Relaxed structures from a DFT study of Pt on Si's site at the 90° Shockley partial in Si (Fd-3m)

They can include metastable forms and reference structures, such as a clean host or a free molecule. Learned potentials proposed many of the starting structures, and made any amorphous part.

The defect in the dipole's cell (PtSi575, charge -1, net moment 1 μB), relaxed in r2SCAN:
576
Lattice="18.8602 -18.9094 0.0129 21.0645 18.9094 -0.0214 0 0 15.3992" pbc="T T T"
Si 19.633 -16.151 0.027
Si 21.822 -15.352 0.025
Si 15.064 -13 0.025
Si 21.732 -12.995 0.017
Si 17.286 -12.203 0.023
Si 23.917 -12.169 0.014
Si 10.55 -9.868 0.021
Si 17.261 -9.837 0.016
Si 23.892 -9.829 0.007
Si 19.486 -9.052 0.013
Si 19.521 -6.691 0.011
Si 28.324 -5.959 0.012
Si 8.257 -5.884 0.014
Si 15.071 -5.895 0.007
Si 21.749 -5.902 0.005
Si 28.36 -3.625 0.004
Si 8.182 -3.51 0.004
Si 15.17 -3.529 0.005
Si 21.859 -3.542 0.004
Si 3.671 -2.758 0.028
Si 17.445 -2.754 0.003
Si 17.746 -0.405 0.011
Si 36.6 -0.403 0.034
Si 1.074 0.396 0.044
Si 20.265 2.75 0.003
Si 33.99 2.717 0.015
Si 7.339 2.789 0.005
Si 13.747 2.895 0.016
Si 29.35 3.42 0.039
Si 22.517 3.543 0.001
Si 36.209 3.542 0.015
Si 15.956 3.607 0.006
Si 29.37 5.82 0.019
Si 16.016 5.943 0.009
Si 22.62 5.902 0.002
Si 31.616 6.64 0.009
Si 18.226 6.717 0.003
Si 24.866 6.676 0.004
Si 24.892 9.044 0.005
Si 11.642 9.063 -0.011
Si 18.243 9.065 0.009
Si 13.846 9.832 0.024
Si 27.129 9.826 0.016
Si 20.452 9.854 0.002
Si 20.412 12.211 0.006
Si 27.1 12.203 0.006
Si 15.99 13.001 0.019
Si 22.623 12.996 0.002
Si 22.526 15.355 0.005
Si 18.065 16.152 0.021
Si 34.743 -3.553 0.057
Si 30.553 -2.89 0.112
Si 3.341 -0.399 0.089
Si 7.629 0.427 0.077
Si 13.816 12.165 0.057
Si 13.351 0.613 0.263
Si 31.212 -0.681 0.482
Si 11.137 0.616 1.257
Si 11.719 -3.424 1.808
Pt 33.184 -0.479 1.79
Si 10.579 2.867 1.761
Si 18.419 -12.99 1.944
Si 25.021 -12.963 1.924
Si 13.899 -12.25 1.949
Si 20.626 -12.199 1.94
Si 13.896 -9.861 1.935
Si 20.596 -9.842 1.935
Si 27.183 -9.825 1.905
Si 16.134 -9.059 1.943
Si 29.4 -9.099 1.924
Si 9.432 -9.042 1.946
Si 22.804 -9.044 1.934
Si 29.395 -6.781 1.927
Si 16.169 -6.684 1.943
Si 22.836 -6.693 1.929
Si 9.434 -6.637 1.934
Si 18.416 -5.905 1.937
Si 25.052 -5.913 1.92
Si 11.686 -5.823 1.872
Si 25.151 -3.559 1.918
Si 18.523 -3.541 1.938
Si 27.372 -2.799 1.94
Si 14.058 -2.7 1.909
Si 20.775 -2.75 1.925
Si 21.059 -0.398 1.907
Si 27.704 -0.449 1.852
Si 23.336 0.387 1.852
Si 37.692 0.398 1.938
Si 23.631 2.738 1.911
Si 4.071 2.759 1.94
Si 16.97 2.757 1.935
Si 19.197 3.549 1.93
Si 25.926 3.484 1.905
Si 6.223 3.604 1.909
Si 12.713 3.731 1.921
Si 32.729 5.801 1.936
Si 19.297 5.906 1.928
Si 25.994 5.862 1.916
Si 12.735 6.038 1.93
Si 14.95 6.743 1.933
Si 21.523 6.699 1.926
Si 8.339 6.763 1.862
Si 28.268 9.025 1.938
Si 14.951 9.071 1.944
Si 21.553 9.059 1.929
Si 23.779 9.846 1.927
Si 17.147 9.862 1.931
Si 17.104 12.208 1.933
Si 23.75 12.211 1.93
Si 19.299 12.998 1.931
Si 25.975 13.008 1.931
Si 19.196 15.348 1.932
Si 21.385 16.145 1.927
Si 21.066 18.504 1.933
Si 16.315 -16.149 1.953
Si 18.516 -15.347 1.952
Si 31.582 -5.999 2.012
Si 4.828 -3.535 1.956
Si 33.674 -2.751 2.006
Si 7.053 -2.707 1.961
Si 14.532 -0.372 2.009
Si 4.474 0.412 2.009
Si 16.751 0.403 1.958
Si 30.424 2.62 2.012
Si 32.756 3.388 1.95
Si 28.257 6.623 1.956
Si 31.553 -3.672 2.068
Si 6.788 -0.34 2.111
Si 29.957 0.284 2.257
Si 11.235 -0.341 3.466
Si 34.377 0.283 3.69
Si 26.566 0.358 3.733
Si 9.468 3.681 3.697
Si 26.087 -9.074 3.837
Si 26.091 -6.747 3.846
Si 12.792 -6.63 3.828
Si 28.305 -6.048 3.85
Si 21.856 -3.547 3.845
Si 24.085 -2.759 3.836
Si 10.657 -2.648 3.756
Si 24.333 -0.407 3.801
Si 34.012 2.656 3.843
Si 13.687 2.783 3.827
Si 20.277 2.75 3.85
Si 22.53 3.539 3.837
Si 36.212 3.529 3.85
Si 22.631 5.904 3.844
Si 9.45 6.006 3.764
Si 24.88 6.681 3.838
Si 24.91 9.058 3.846
Si 19.642 -16.147 3.878
Si 21.828 -15.345 3.876
Si 15.069 -13.014 3.866
Si 21.731 -12.994 3.866
Si 17.289 -12.211 3.868
Si 23.923 -12.197 3.859
Si 10.547 -9.87 3.868
Si 23.888 -9.854 3.855
Si 17.265 -9.847 3.862
Si 19.489 -9.058 3.86
Si 12.776 -9.03 3.851
Si 19.524 -6.698 3.856
Si 15.054 -5.868 3.865
Si 21.748 -5.903 3.852
Si 8.32 -5.803 3.867
Si 28.326 -3.742 3.859
Si 34.794 -3.593 3.875
Si 15.129 -3.491 3.869
Si 8.307 -3.388 3.859
Si 3.649 -2.766 3.872
Si 17.424 -2.741 3.863
Si 3.327 -0.405 3.878
Si 17.729 -0.392 3.917
Si 36.643 -0.407 3.867
Si 1.093 0.402 3.858
Si 13.433 0.426 3.901
Si 20.002 0.398 3.863
Si 27.007 2.691 3.859
Si 7.294 2.891 3.86
Si 15.904 3.556 3.855
Si 29.366 5.808 3.907
Si 15.993 5.908 3.857
Si 31.612 6.638 3.86
Si 18.208 6.695 3.851
Si 11.642 6.773 3.851
Si 18.233 9.046 3.851
Si 11.638 9.092 3.856
Si 13.854 9.824 3.875
Si 20.443 9.842 3.854
Si 27.15 9.858 3.855
Si 13.838 12.148 3.899
Si 20.406 12.198 3.854
Si 27.143 12.251 3.85
Si 16.014 12.974 3.869
Si 22.614 12.987 3.853
Si 22.511 15.344 3.851
Si 18.101 16.145 3.863
Si 30.46 -2.891 4.011
Si 29.346 3.403 3.954
Si 7.702 0.601 4.128
Si 29.953 -0.633 4.496
Si 9.906 0.606 5.128
Si 27.728 -0.611 5.497
Si 10.446 2.85 5.63
Si 11.708 -3.433 5.742
Si 33.48 -0.417 5.717
Si 23.321 0.401 5.747
Si 8.356 6.746 5.714
Si 16.308 -16.154 5.802
Si 18.511 -15.354 5.804
Si 18.416 -12.995 5.796
Si 25.022 -12.946 5.798
Si 13.941 -12.208 5.788
Si 20.623 -12.206 5.793
Si 20.589 -9.85 5.788
Si 13.915 -9.832 5.774
Si 27.195 -9.83 5.758
Si 22.796 -9.058 5.779
Si 29.4 -9.066 5.792
Si 9.428 -9.045 5.792
Si 16.15 -9.047 5.784
Si 16.181 -6.68 5.779
Si 22.819 -6.711 5.779
Si 29.4 -6.744 5.797
Si 9.431 -6.644 5.79
Si 31.605 -5.999 5.837
Si 18.426 -5.904 5.779
Si 25.03 -5.941 5.77
Si 11.679 -5.83 5.766
Si 4.813 -3.551 5.788
Si 25.094 -3.603 5.77
Si 18.536 -3.545 5.776
Si 27.303 -2.89 5.757
Si 33.717 -2.785 5.799
Si 7.023 -2.709 5.776
Si 14.018 -2.694 5.818
Si 20.786 -2.749 5.771
Si 21.077 -0.399 5.777
Si 4.314 0.406 5.831
Si 16.594 0.408 5.841
Si 37.752 0.402 5.765
Si 4.077 2.772 5.789
Si 16.958 2.751 5.781
Si 23.61 2.752 5.769
Si 19.193 3.542 5.772
Si 25.886 3.521 5.763
Si 32.873 3.498 5.778
Si 6.234 3.628 5.804
Si 12.659 3.583 5.754
Si 12.704 5.928 5.761
Si 19.296 5.902 5.775
Si 25.977 5.889 5.772
Si 32.787 5.874 5.777
Si 14.916 6.697 5.782
Si 21.525 6.689 5.77
Si 28.234 6.657 5.8
Si 14.935 9.037 5.795
Si 21.553 9.05 5.775
Si 28.258 9.045 5.785
Si 17.142 9.822 5.78
Si 23.779 9.833 5.773
Si 17.115 12.164 5.778
Si 23.746 12.199 5.774
Si 19.303 12.986 5.783
Si 25.968 12.993 5.774
Si 19.212 15.341 5.781
Si 21.401 16.145 5.783
Si 21.136 18.512 5.782
Si 31.59 -3.676 5.884
Si 6.524 -0.374 5.887
Si 14.27 -0.333 5.946
Si 30.649 2.666 5.872
Si 31.277 0.36 6.138
Si 9.81 -0.373 7.315
Si 26.775 0.329 7.505
Si 10.405 -2.681 7.6
Si 24.455 -0.41 7.621
Si 34.527 0.369 7.626
Si 9.464 3.673 7.589
Si 9.441 5.996 7.641
Si 19.644 -16.148 7.73
Si 21.83 -15.347 7.727
Si 15.072 -12.996 7.72
Si 21.739 -12.99 7.718
Si 17.292 -12.201 7.722
Si 23.923 -12.162 7.714
Si 10.548 -9.864 7.718
Si 17.262 -9.836 7.715
Si 23.899 -9.82 7.707
Si 12.784 -9.052 7.7
Si 19.487 -9.051 7.712
Si 26.106 -9.039 7.683
Si 12.813 -6.666 7.677
Si 19.519 -6.691 7.71
Si 26.129 -6.699 7.694
Si 8.255 -5.881 7.714
Si 15.07 -5.895 7.706
Si 21.747 -5.901 7.704
Si 28.341 -5.933 7.714
Si 28.387 -3.587 7.716
Si 34.806 -3.632 7.7
Si 8.18 -3.508 7.704
Si 15.169 -3.528 7.703
Si 21.853 -3.541 7.702
Si 3.677 -2.759 7.731
Si 17.444 -2.754 7.701
Si 24.087 -2.752 7.69
Si 17.746 -0.404 7.707
Si 36.736 -0.409 7.696
Si 19.987 0.4 7.684
Si 27.03 2.69 7.653
Si 34.019 2.703 7.717
Si 7.338 2.789 7.706
Si 20.264 2.751 7.701
Si 13.747 2.894 7.715
Si 29.341 3.426 7.725
Si 22.516 3.543 7.696
Si 36.227 3.549 7.714
Si 15.957 3.605 7.704
Si 29.365 5.825 7.713
Si 16.017 5.941 7.706
Si 22.619 5.903 7.7
Si 31.611 6.643 7.697
Si 11.646 6.738 7.681
Si 18.227 6.713 7.703
Si 24.865 6.676 7.7
Si 24.891 9.044 7.704
Si 11.644 9.059 7.687
Si 18.246 9.06 7.709
Si 13.849 9.824 7.722
Si 20.455 9.848 7.703
Si 27.127 9.827 7.712
Si 20.419 12.203 7.706
Si 27.098 12.204 7.705
Si 16.02 12.943 7.698
Si 22.628 12.993 7.704
Si 22.533 15.351 7.707
Si 18.103 16.134 7.705
Si 30.602 -2.858 7.838
Si 3.361 -0.398 7.8
Si 1.107 0.4 7.761
Si 7.624 0.426 7.779
Si 13.827 12.156 7.751
Si 13.351 0.612 7.962
Si 31.146 -0.612 8.322
Si 11.137 0.615 8.956
Si 33.335 -0.605 9.362
Si 11.719 -3.423 9.508
Si 27.601 -0.428 9.548
Si 23.322 0.39 9.549
Si 10.58 2.866 9.461
Si 18.422 -12.988 9.645
Si 25.023 -12.961 9.625
Si 13.895 -12.255 9.642
Si 20.628 -12.198 9.641
Si 13.891 -9.862 9.633
Si 20.597 -9.842 9.634
Si 27.186 -9.822 9.604
Si 16.131 -9.062 9.642
Si 29.404 -9.098 9.622
Si 9.429 -9.038 9.643
Si 22.805 -9.043 9.633
Si 29.4 -6.779 9.625
Si 16.166 -6.685 9.642
Si 22.834 -6.692 9.628
Si 9.433 -6.635 9.633
Si 18.413 -5.906 9.636
Si 25.049 -5.911 9.619
Si 11.686 -5.822 9.572
Si 25.14 -3.558 9.616
Si 18.518 -3.542 9.637
Si 33.746 -2.893 9.641
Si 27.357 -2.787 9.641
Si 14.059 -2.699 9.608
Si 20.769 -2.75 9.623
Si 21.05 -0.398 9.605
Si 37.716 0.404 9.645
Si 23.624 2.74 9.61
Si 4.074 2.759 9.643
Si 16.971 2.757 9.634
Si 32.733 3.387 9.628
Si 19.198 3.55 9.631
Si 25.918 3.488 9.602
Si 6.225 3.605 9.61
Si 12.714 3.729 9.62
Si 32.718 5.802 9.621
Si 19.297 5.907 9.631
Si 25.99 5.866 9.615
Si 12.737 6.035 9.629
Si 14.952 6.737 9.632
Si 21.524 6.697 9.628
Si 8.341 6.765 9.562
Si 28.265 9.029 9.635
Si 14.955 9.064 9.642
Si 21.552 9.058 9.632
Si 23.779 9.844 9.629
Si 17.152 9.852 9.635
Si 17.112 12.196 9.64
Si 23.749 12.21 9.634
Si 19.305 12.99 9.633
Si 25.974 13.007 9.633
Si 19.204 15.34 9.632
Si 21.39 16.143 9.63
Si 21.084 18.503 9.645
Si 16.323 -16.146 9.654
Si 18.523 -15.345 9.654
Si 31.593 -6.016 9.712
Si 4.827 -3.536 9.661
Si 7.052 -2.707 9.665
Si 14.535 -0.372 9.708
Si 4.476 0.412 9.723
Si 16.755 0.403 9.657
Si 30.382 2.644 9.713
Si 28.251 6.63 9.65
Si 31.574 -3.692 9.772
Si 6.789 -0.34 9.819
Si 29.797 0.334 9.961
Si 11.236 -0.342 11.165
Si 34.251 0.341 11.362
Si 9.469 3.681 11.397
Si 26.086 -9.074 11.536
Si 12.775 -9.031 11.55
Si 26.09 -6.747 11.543
Si 12.792 -6.631 11.527
Si 28.304 -6.047 11.544
Si 28.327 -3.74 11.546
Si 21.847 -3.549 11.544
Si 24.072 -2.76 11.535
Si 10.658 -2.648 11.457
Si 24.297 -0.405 11.509
Si 36.555 -0.411 11.503
Si 26.514 0.366 11.451
Si 33.981 2.704 11.527
Si 13.688 2.784 11.527
Si 22.53 3.538 11.54
Si 36.204 3.532 11.545
Si 22.632 5.903 11.546
Si 9.45 6.005 11.463
Si 24.88 6.68 11.542
Si 11.643 6.771 11.55
Si 24.91 9.057 11.548
Si 19.639 -16.148 11.582
Si 21.826 -15.346 11.578
Si 15.061 -13.011 11.565
Si 21.73 -12.995 11.567
Si 17.284 -12.214 11.566
Si 23.922 -12.198 11.559
Si 10.545 -9.868 11.563
Si 23.887 -9.855 11.554
Si 17.261 -9.849 11.562
Si 19.485 -9.061 11.559
Si 19.52 -6.701 11.555
Si 15.054 -5.869 11.565
Si 21.744 -5.905 11.551
Si 8.32 -5.804 11.568
Si 34.799 -3.598 11.606
Si 15.129 -3.491 11.57
Si 8.308 -3.389 11.56
Si 3.644 -2.767 11.577
Si 17.424 -2.741 11.565
Si 3.317 -0.407 11.591
Si 17.73 -0.392 11.619
Si 1.075 0.399 11.582
Si 13.435 0.426 11.6
Si 20.004 0.397 11.568
Si 20.278 2.75 11.552
Si 26.986 2.696 11.563
Si 7.296 2.89 11.561
Si 15.905 3.555 11.555
Si 29.354 5.824 11.605
Si 15.994 5.908 11.559
Si 31.606 6.639 11.553
Si 18.207 6.698 11.556
Si 11.638 9.089 11.554
Si 18.23 9.052 11.562
Si 13.857 9.812 11.573
Si 20.441 9.843 11.558
Si 27.15 9.857 11.556
Si 13.84 12.132 11.601
Si 20.402 12.2 11.563
Si 27.144 12.25 11.552
Si 16.012 12.968 11.573
Si 22.611 12.987 11.557
Si 22.504 15.345 11.559
Si 18.094 16.15 11.553
Si 30.463 -2.885 11.702
Si 29.32 3.428 11.658
Si 7.706 0.601 11.831
Si 29.891 -0.631 12.146
Si 9.91 0.607 12.828
Si 27.7 -0.627 13.189
Si 10.448 2.851 13.33
Si 11.71 -3.434 13.442
Si 27.289 -2.907 13.448
Si 33.393 -0.396 13.382
Si 8.355 6.744 13.413
Si 16.282 -16.157 13.501
Si 18.494 -15.362 13.502
Si 18.405 -13.002 13.496
Si 25.021 -12.948 13.497
Si 13.936 -12.209 13.49
Si 20.615 -12.212 13.492
Si 20.583 -9.856 13.487
Si 13.913 -9.832 13.474
Si 27.192 -9.834 13.456
Si 22.791 -9.064 13.478
Si 29.397 -9.07 13.488
Si 9.43 -9.049 13.493
Si 16.149 -9.048 13.484
Si 29.395 -6.75 13.492
Si 16.181 -6.68 13.479
Si 22.813 -6.717 13.477
Si 9.432 -6.647 13.49
Si 31.601 -6.011 13.529
Si 18.426 -5.905 13.48
Si 25.023 -5.949 13.468
Si 11.68 -5.832 13.466
Si 4.813 -3.553 13.489
Si 25.083 -3.613 13.463
Si 18.535 -3.546 13.477
Si 20.786 -2.75 13.474
Si 33.682 -2.759 13.504
Si 7.023 -2.71 13.476
Si 14.019 -2.694 13.519
Si 21.076 -0.401 13.486
Si 4.316 0.406 13.533
Si 16.594 0.408 13.543
Si 23.319 0.4 13.466
Si 37.622 0.387 13.466
Si 4.076 2.77 13.49
Si 16.958 2.751 13.483
Si 23.609 2.751 13.475
Si 19.193 3.542 13.474
Si 25.884 3.52 13.475
Si 32.847 3.514 13.48
Si 6.233 3.627 13.504
Si 12.661 3.585 13.454
Si 12.704 5.93 13.461
Si 19.296 5.902 13.477
Si 25.978 5.888 13.477
Si 32.777 5.884 13.474
Si 14.916 6.699 13.484
Si 21.525 6.689 13.473
Si 28.234 6.659 13.508
Si 14.934 9.039 13.5
Si 28.259 9.046 13.488
Si 21.553 9.051 13.477
Si 17.134 9.841 13.489
Si 23.779 9.833 13.475
Si 17.097 12.191 13.501
Si 23.745 12.199 13.475
Si 19.289 13 13.486
Si 25.968 12.992 13.475
Si 19.185 15.359 13.494
Si 21.38 16.15 13.487
Si 21.054 18.509 13.48
Si 31.574 -3.694 13.576
Si 6.525 -0.375 13.589
Si 14.27 -0.333 13.646
Si 30.624 2.682 13.557
Si 31.191 0.371 13.762
Si 9.813 -0.373 15.013
Si 26.815 0.317 15.224
Si 10.406 -2.682 15.299
Si 24.48 -0.414 15.331
Si 9.464 3.674 15.289
Si 9.441 5.997 15.341
Si 12.785 -9.053 15.402
Si 26.097 -9.052 15.382
Si 12.814 -6.667 15.378
Si 26.116 -6.717 15.392
Si 24.095 -2.755 15.391
Si 19.986 0.399 15.39
Si 34.343 0.368 15.372
Si 27.042 2.682 15.358
Si 11.645 6.741 15.381
